Relaxed surfaces of GdTl2Ca (Amm2)

Miller indices refer to the conventional cell with roughly a = 5.0 Å, b = 4.1 Å, c = 11.2 Å. A slab's termination, or an adsorbate's site, needn't be the most stable one. Unless it was free, the lattice is the bulk crystal's, which may come from another functional.

A (001) slab (8 Ca, 8 Gd and 16 Tl atoms), relaxed in RPBE with the first 20 atoms held:
32
Lattice="4.0998 0 0 0 20.1482 0 0 0 25.0385" pbc="T T F"
Gd 0 5.04 6.648
Gd 0 10.071 6.648
Gd 0 15.114 6.648
Gd 0 20.146 6.648
Tl 2.05 2.519 6.977
Tl 2.05 7.556 6.953
Tl 2.05 12.593 6.977
Tl 2.05 17.63 6.953
Tl 2.05 0.004 9.285
Tl 2.05 5.033 9.285
Tl 2.05 10.078 9.285
Tl 2.05 15.108 9.285
Ca 0 7.556 9.941
Ca 0 17.63 9.941
Ca 0 2.519 9.956
Ca 0 12.593 9.956
Gd 2.05 -0.002 12.583
Gd 2.05 5.039 12.583
Gd 2.05 10.072 12.583
Gd 2.05 15.113 12.583
Tl 0 2.519 13.275
Tl 0 7.556 13.254
Tl 0 12.593 13.275
Tl 0 17.63 13.254
Tl 0 0.001 15.533
Tl 0 5.036 15.533
Tl 0 10.075 15.533
Tl 0 15.11 15.533
Ca 2.05 2.519 15.97
Ca 2.05 7.556 15.955
Ca 2.05 12.593 15.97
Ca 2.05 17.63 15.955

A (001) slab with N added as an adsorbate (16 Ca, 16 Gd, 1 N and 32 Tl atoms, net moment 0.3 μB), relaxed in RPBE with the first 40 atoms held:
65
Lattice="8.1995 0 0 0 20.1482 0 0 0 25.0385" pbc="T T F"
Ca 2.05 2.519 6.568
Ca 6.15 2.519 6.568
Ca 2.05 7.556 6.583
Ca 6.15 7.556 6.583
Ca 2.05 12.593 6.568
Ca 6.15 12.593 6.568
Ca 2.05 17.63 6.583
Ca 6.15 17.63 6.583
Tl 0 0.001 7.005
Tl 4.1 0.001 7.005
Tl 0 5.036 7.005
Tl 4.1 5.036 7.005
Tl 0 10.075 7.005
Tl 4.1 10.075 7.005
Tl 0 15.11 7.005
Tl 4.1 15.11 7.005
Tl 0 2.519 9.263
Tl 4.1 2.519 9.263
Tl 0 7.556 9.284
Tl 4.1 7.556 9.284
Tl 0 12.593 9.263
Tl 4.1 12.593 9.263
Tl 0 17.63 9.284
Tl 4.1 17.63 9.284
Gd 2.05 -0.002 9.956
Gd 6.15 -0.002 9.956
Gd 2.05 5.039 9.956
Gd 6.15 5.039 9.956
Gd 2.05 10.072 9.956
Gd 6.15 10.072 9.956
Gd 2.05 15.113 9.956
Gd 6.15 15.113 9.956
Ca 0 2.519 12.583
Ca 4.1 2.519 12.583
Ca 0 7.556 12.598
Ca 4.1 7.556 12.598
Ca 0 12.593 12.583
Ca 4.1 12.593 12.583
Ca 0 17.63 12.598
Ca 4.1 17.63 12.598
Tl 2.168 0.03 13.247
Tl 6.032 0.03 13.247
Tl 2.168 15.082 13.247
Tl 6.032 15.082 13.247
Tl 2.041 5.037 13.27
Tl 6.158 5.037 13.27
Tl 2.041 10.074 13.27
Tl 6.158 10.074 13.27
N 0 17.63 14.966
Tl 1.724 2.512 15.614
Tl 6.476 2.512 15.614
Tl 1.724 12.599 15.614
Tl 6.476 12.599 15.614
Tl 2.346 7.556 15.658
Tl 5.854 7.556 15.658
Gd 0 15.618 15.702
Gd 0 19.641 15.702
Gd 4.1 0.306 15.889
Gd 4.1 4.785 15.865
Gd 0 5.29 15.884
Gd 0 9.821 15.884
Gd 4.1 10.326 15.865
Gd 4.1 14.805 15.889
Tl 2.523 17.63 15.856
Tl 5.676 17.63 15.856

A (001) slab with N added as an adsorbate (16 Ca, 16 Gd, 1 N and 32 Tl atoms, net moment 0.6 μB), relaxed in RPBE with the first 40 atoms held:
65
Lattice="8.1995 0 0 0 20.1482 0 0 0 25.0385" pbc="T T F"
Ca 2.05 2.519 6.568
Ca 6.15 2.519 6.568
Ca 2.05 7.556 6.583
Ca 6.15 7.556 6.583
Ca 2.05 12.593 6.568
Ca 6.15 12.593 6.568
Ca 2.05 17.63 6.583
Ca 6.15 17.63 6.583
Tl 0 0.001 7.005
Tl 4.1 0.001 7.005
Tl 0 5.036 7.005
Tl 4.1 5.036 7.005
Tl 0 10.075 7.005
Tl 4.1 10.075 7.005
Tl 0 15.11 7.005
Tl 4.1 15.11 7.005
Tl 0 2.519 9.263
Tl 4.1 2.519 9.263
Tl 0 7.556 9.284
Tl 4.1 7.556 9.284
Tl 0 12.593 9.263
Tl 4.1 12.593 9.263
Tl 0 17.63 9.284
Tl 4.1 17.63 9.284
Gd 2.05 -0.002 9.956
Gd 6.15 -0.002 9.956
Gd 2.05 5.039 9.956
Gd 6.15 5.039 9.956
Gd 2.05 10.072 9.956
Gd 6.15 10.072 9.956
Gd 2.05 15.113 9.956
Gd 6.15 15.113 9.956
Ca 0 2.519 12.583
Ca 4.1 2.519 12.583
Ca 0 7.556 12.598
Ca 4.1 7.556 12.598
Ca 0 12.593 12.583
Ca 4.1 12.593 12.583
Ca 0 17.63 12.598
Ca 4.1 17.63 12.598
Tl 2.05 0 13.243
Tl 2.05 5.045 13.246
Tl 6.15 4.983 13.186
Tl 6.15 15.165 13.186
Tl 6.15 -0.001 13.254
Tl 2.05 10.08 13.348
Tl 6.15 10.079 13.282
Tl 2.05 15.098 13.254
Tl 6.15 7.444 15.422
Tl 6.15 12.703 15.417
Tl 6.15 2.522 15.547
Tl 2.05 2.51 15.551
Tl 2.05 7.59 15.571
Tl 2.05 12.558 15.575
Tl 2.05 17.643 15.577
Tl 6.15 17.63 15.573
Gd 4.103 0.001 15.884
Gd 8.196 0.001 15.884
Gd 0.013 5.025 15.876
Gd 4.087 5.025 15.876
Gd 0.013 15.128 15.879
Gd 4.086 15.128 15.879
Gd 4.344 10.071 16.259
Gd 7.956 10.071 16.259
N 6.15 10.081 17.214

A (001) slab with N added as an adsorbate (16 Ca, 16 Gd, 1 N and 32 Tl atoms, net moment 0.6 μB), relaxed in RPBE with the first 40 atoms held:
65
Lattice="8.1995 0 0 0 20.1482 0 0 0 25.0385" pbc="T T F"
Ca 2.05 2.519 6.568
Ca 6.15 2.519 6.568
Ca 2.05 7.556 6.583
Ca 6.15 7.556 6.583
Ca 2.05 12.593 6.568
Ca 6.15 12.593 6.568
Ca 2.05 17.63 6.583
Ca 6.15 17.63 6.583
Tl 0 0.001 7.005
Tl 4.1 0.001 7.005
Tl 0 5.036 7.005
Tl 4.1 5.036 7.005
Tl 0 10.075 7.005
Tl 4.1 10.075 7.005
Tl 0 15.11 7.005
Tl 4.1 15.11 7.005
Tl 0 2.519 9.263
Tl 4.1 2.519 9.263
Tl 0 7.556 9.284
Tl 4.1 7.556 9.284
Tl 0 12.593 9.263
Tl 4.1 12.593 9.263
Tl 0 17.63 9.284
Tl 4.1 17.63 9.284
Gd 2.05 -0.002 9.956
Gd 6.15 -0.002 9.956
Gd 2.05 5.039 9.956
Gd 6.15 5.039 9.956
Gd 2.05 10.072 9.956
Gd 6.15 10.072 9.956
Gd 2.05 15.113 9.956
Gd 6.15 15.113 9.956
Ca 0 2.519 12.583
Ca 4.1 2.519 12.583
Ca 0 7.556 12.598
Ca 4.1 7.556 12.598
Ca 0 12.593 12.583
Ca 4.1 12.593 12.583
Ca 0 17.63 12.598
Ca 4.1 17.63 12.598
Tl 2.051 10.096 13.205
Tl 2.056 15.146 13.238
Tl 6.173 0.004 13.268
Tl 6.184 5.043 13.258
Tl 2.058 5.05 13.284
Tl 6.159 15.095 13.261
Tl 2.05 20.143 13.274
Tl 6.127 10.055 13.353
Tl 1.814 12.685 15.46
Tl 1.78 2.448 15.613
Tl 6.508 2.457 15.649
Tl 6.455 12.542 15.624
Tl 2.341 17.596 15.631
Tl 5.888 17.612 15.629
Tl 5.95 7.528 15.685
Gd 4.154 4.663 15.811
Gd 4.128 0.192 15.871
Gd 0.059 5.225 15.856
Gd 4.142 14.874 15.869
Gd 8.194 15.336 15.884
Gd 0.022 19.85 15.905
Gd 0.314 9.754 16.022
Gd 3.918 10.256 16.028
Tl 2.628 7.199 16.662
N 2.192 9.429 16.907

A (001) slab (16 Ca, 16 Gd and 32 Tl atoms), relaxed in RPBE with the first 40 atoms held:
64
Lattice="8.1995 0 0 0 20.1482 0 0 0 25.0385" pbc="T T F"
Ca 2.05 2.519 6.568
Ca 6.15 2.519 6.568
Ca 2.05 7.556 6.583
Ca 6.15 7.556 6.583
Ca 2.05 12.593 6.568
Ca 6.15 12.593 6.568
Ca 2.05 17.63 6.583
Ca 6.15 17.63 6.583
Tl 0 0.001 7.005
Tl 4.1 0.001 7.005
Tl 0 5.036 7.005
Tl 4.1 5.036 7.005
Tl 0 10.075 7.005
Tl 4.1 10.075 7.005
Tl 0 15.11 7.005
Tl 4.1 15.11 7.005
Tl 0 2.519 9.263
Tl 4.1 2.519 9.263
Tl 0 7.556 9.284
Tl 4.1 7.556 9.284
Tl 0 12.593 9.263
Tl 4.1 12.593 9.263
Tl 0 17.63 9.284
Tl 4.1 17.63 9.284
Gd 2.05 -0.002 9.956
Gd 6.15 -0.002 9.956
Gd 2.05 5.039 9.956
Gd 6.15 5.039 9.956
Gd 2.05 10.072 9.956
Gd 6.15 10.072 9.956
Gd 2.05 15.113 9.956
Gd 6.15 15.113 9.956
Ca 0 2.519 12.583
Ca 4.1 2.519 12.583
Ca 0 7.556 12.598
Ca 4.1 7.556 12.598
Ca 0 12.593 12.583
Ca 4.1 12.593 12.583
Ca 0 17.63 12.598
Ca 4.1 17.63 12.598
Tl 2.042 0.006 13.262
Tl 6.158 0.006 13.262
Tl 2.043 5.031 13.263
Tl 6.156 5.031 13.263
Tl 2.043 10.08 13.263
Tl 6.156 10.08 13.263
Tl 2.042 15.105 13.262
Tl 6.158 15.105 13.262
Tl 1.811 2.519 15.623
Tl 6.389 2.519 15.623
Tl 2.281 7.556 15.631
Tl 5.918 7.556 15.631
Tl 1.811 12.592 15.623
Tl 6.389 12.592 15.623
Tl 2.276 17.63 15.631
Tl 5.923 17.63 15.631
Gd 4.1 0.179 15.873
Gd 4.1 4.855 15.875
Gd 0 5.238 15.891
Gd 0 9.873 15.891
Gd 4.1 10.256 15.875
Gd 4.1 14.932 15.873
Gd 0 15.308 15.893
Gd 0 19.951 15.893
